Relaxed structures: F-43m InP(110) on P21/m ZrS3(001)

3 cells of InP(110) on 4 of ZrS3(001), with [1-1-2] along [010]; the film is strained by +0.9% and +0.9% in the plane and −0.5% along its normal. The learned potential PET-MAD placed the film on the substrate, for up to three pairs of terminations. DFT then relaxed up to 6 Å on each side of the interface, with the rest of the substrate held and the rest of the film rigid, and the same atoms of each slab alone.

The interface (33 In, 33 P, 72 S and 24 Zr atoms), relaxed in r2SCAN+rVV10:
162
Lattice="7.2734 0 0 0 10.2858 0 0 0 61.44" pbc="T T F"
S 0.903 1.978 6.785
S 4.54 1.978 6.785
S 0.91 5.057 6.779
S 4.546 5.057 6.779
S 0.903 7.121 6.785
S 4.54 7.121 6.785
S 0.91 10.2 6.779
S 4.546 10.2 6.779
Zr 2.726 0.947 8.354
Zr 6.362 0.947 8.354
Zr 2.726 6.089 8.354
Zr 6.362 6.089 8.354
S 2.728 3.518 9.267
S 6.364 3.518 9.267
S 2.728 8.661 9.267
S 6.364 8.661 9.267
S 0.908 0.942 10.219
S 4.545 0.942 10.219
S 0.908 6.085 10.219
S 4.545 6.085 10.219
Zr 0.909 3.515 11.13
Zr 4.546 3.515 11.13
Zr 0.909 8.658 11.13
Zr 4.546 8.658 11.13
S 2.728 2.474 12.69
S 6.364 2.474 12.69
S 2.728 4.537 12.71
S 6.364 4.537 12.71
S 2.728 7.617 12.69
S 6.364 7.617 12.69
S 2.728 9.68 12.71
S 6.364 9.68 12.71
S 0.909 1.086 15.73
S 4.546 1.086 15.73
S 0.909 3.149 15.749
S 4.546 3.149 15.749
S 0.909 6.229 15.73
S 4.546 6.229 15.73
S 0.909 8.292 15.749
S 4.546 8.292 15.749
Zr 2.728 2.108 17.309
Zr 6.364 2.108 17.309
Zr 2.728 7.251 17.309
Zr 6.364 7.251 17.309
S 2.728 4.681 18.206
S 6.364 4.681 18.206
S 2.728 9.824 18.206
S 6.364 9.824 18.206
S 0.909 2.108 19.179
S 4.546 2.108 19.179
S 0.909 7.251 19.179
S 4.546 7.251 19.179
Zr 0.909 4.681 20.076
Zr 4.546 4.681 20.076
Zr 0.909 9.823 20.076
Zr 4.546 9.823 20.076
S 2.728 3.64 21.636
S 6.364 3.64 21.636
S 2.728 8.783 21.636
S 6.364 8.783 21.636
S 2.728 0.56 21.656
S 6.364 0.56 21.656
S 2.728 5.703 21.656
S 6.364 5.703 21.656
S 0.909 2.251 24.676
S 4.546 2.251 24.676
S 0.909 4.315 24.696
S 4.546 4.315 24.696
S 0.909 7.394 24.676
S 4.546 7.394 24.676
S 0.909 9.458 24.696
S 4.546 9.458 24.696
Zr 2.728 3.274 26.256
Zr 6.364 3.274 26.256
Zr 2.728 8.417 26.256
Zr 6.364 8.417 26.256
S 2.725 5.832 27.145
S 6.367 5.857 27.139
S 2.732 0.698 27.154
S 6.366 0.708 27.157
S 0.915 3.272 28.126
S 4.542 3.271 28.125
S 0.905 8.415 28.125
S 4.552 8.418 28.124
Zr 0.918 0.697 29.028
Zr 4.546 0.704 29.031
Zr 0.903 5.844 29.018
Zr 4.553 5.842 29.009
S 6.349 4.735 30.468
S 2.742 6.955 30.46
S 6.382 1.696 30.639
S 2.732 1.778 30.561
S 6.364 9.91 30.562
S 2.732 9.995 30.637
S 2.717 4.901 30.717
S 6.37 6.792 30.689
P 4.607 0.757 33.619
P 7.046 4.189 33.63
P 2.168 7.638 33.608
In 6.838 1.754 34.214
In 2.019 5.185 34.167
In 4.414 8.609 34.211
In 3.523 1.53 35.797
In 5.962 4.955 35.808
In 1.102 8.378 35.81
P 1.116 0.655 35.875
P 3.547 4.093 35.86
P 5.963 7.515 35.876
P 4.728 0.678 37.913
P 7.16 4.101 37.921
In 2.309 4.959 37.946
P 2.307 7.527 37.921
In 7.151 1.534 37.954
In 4.726 8.395 37.956
P 1.113 0.663 40.002
In 3.526 1.527 40.003
P 3.538 4.092 40.002
In 5.95 4.956 40.003
P 5.962 7.521 40.002
In 1.101 8.385 40.003
P 4.75 0.663 42.072
In 7.163 1.527 42.072
P 7.174 4.092 42.072
In 2.314 4.956 42.072
P 2.325 7.521 42.072
In 4.738 8.385 42.072
P 1.113 0.663 44.141
In 3.526 1.527 44.142
P 3.538 4.092 44.141
In 5.95 4.956 44.142
P 5.962 7.521 44.141
In 1.101 8.385 44.142
P 4.75 0.663 46.211
In 7.163 1.527 46.211
P 7.174 4.092 46.211
In 2.314 4.956 46.211
P 2.325 7.521 46.211
In 4.738 8.385 46.211
P 1.113 0.663 48.28
In 3.526 1.527 48.281
P 3.538 4.092 48.28
In 5.95 4.956 48.281
P 5.962 7.521 48.28
In 1.101 8.385 48.281
In 7.146 1.541 50.314
In 2.297 4.97 50.314
In 4.722 8.398 50.314
P 4.725 0.681 50.373
P 7.15 4.11 50.373
P 2.301 7.538 50.373
P 1.11 0.668 52.399
P 3.534 4.097 52.399
P 5.958 7.525 52.399
In 3.513 1.54 52.491
In 5.937 4.969 52.491
In 1.088 8.398 52.491
In 6.819 1.769 54.036
In 1.97 5.198 54.036
In 4.394 8.627 54.036
P 4.609 0.762 54.687
P 7.034 4.19 54.687
P 2.185 7.619 54.687

The strained slab of F-43m InP(110) alone (33 In and 33 P atoms), relaxed in r2SCAN+rVV10:
66
Lattice="7.2734 0 0 0 10.2858 0 0 0 34.56" pbc="T T F"
P 4.603 0.766 6.724
P 7.028 4.194 6.724
P 2.179 7.623 6.724
In 6.818 1.771 7.379
In 1.969 5.2 7.379
In 4.393 8.629 7.379
In 3.523 1.533 8.919
In 5.947 4.961 8.919
In 1.098 8.39 8.919
P 1.111 0.666 9.021
P 3.535 4.095 9.022
P 5.959 7.523 9.021
P 4.722 0.681 11.05
P 7.146 4.11 11.049
P 2.298 7.539 11.05
In 7.146 1.54 11.1
In 2.297 4.968 11.1
In 4.721 8.397 11.1
P 1.111 0.665 13.142
In 3.523 1.529 13.142
P 3.535 4.093 13.142
In 5.948 4.957 13.142
P 5.96 7.522 13.142
In 1.099 8.386 13.142
P 4.747 0.665 15.211
In 7.16 1.529 15.212
P 7.172 4.093 15.211
In 2.311 4.957 15.212
P 2.323 7.522 15.211
In 4.736 8.386 15.212
P 1.111 0.665 17.281
In 3.523 1.529 17.281
P 3.535 4.093 17.281
In 5.948 4.957 17.281
P 5.96 7.522 17.281
In 1.099 8.386 17.281
P 4.747 0.665 19.351
In 7.16 1.529 19.351
P 7.172 4.093 19.351
In 2.311 4.957 19.351
P 2.323 7.522 19.351
In 4.736 8.386 19.351
P 1.111 0.665 21.42
In 3.523 1.529 21.421
P 3.535 4.093 21.42
In 5.948 4.957 21.421
P 5.96 7.522 21.42
In 1.099 8.386 21.421
P 4.723 0.682 23.513
In 7.144 1.542 23.454
P 7.147 4.111 23.513
In 2.295 4.971 23.454
P 2.298 7.54 23.513
In 4.719 8.4 23.454
P 1.107 0.67 25.539
P 3.531 4.098 25.539
P 5.956 7.527 25.539
In 3.51 1.542 25.63
In 5.934 4.97 25.63
In 1.086 8.399 25.63
In 6.816 1.771 27.175
In 1.967 5.199 27.175
In 4.392 8.628 27.175
P 4.607 0.763 27.827
P 7.031 4.192 27.827
P 2.182 7.62 27.827
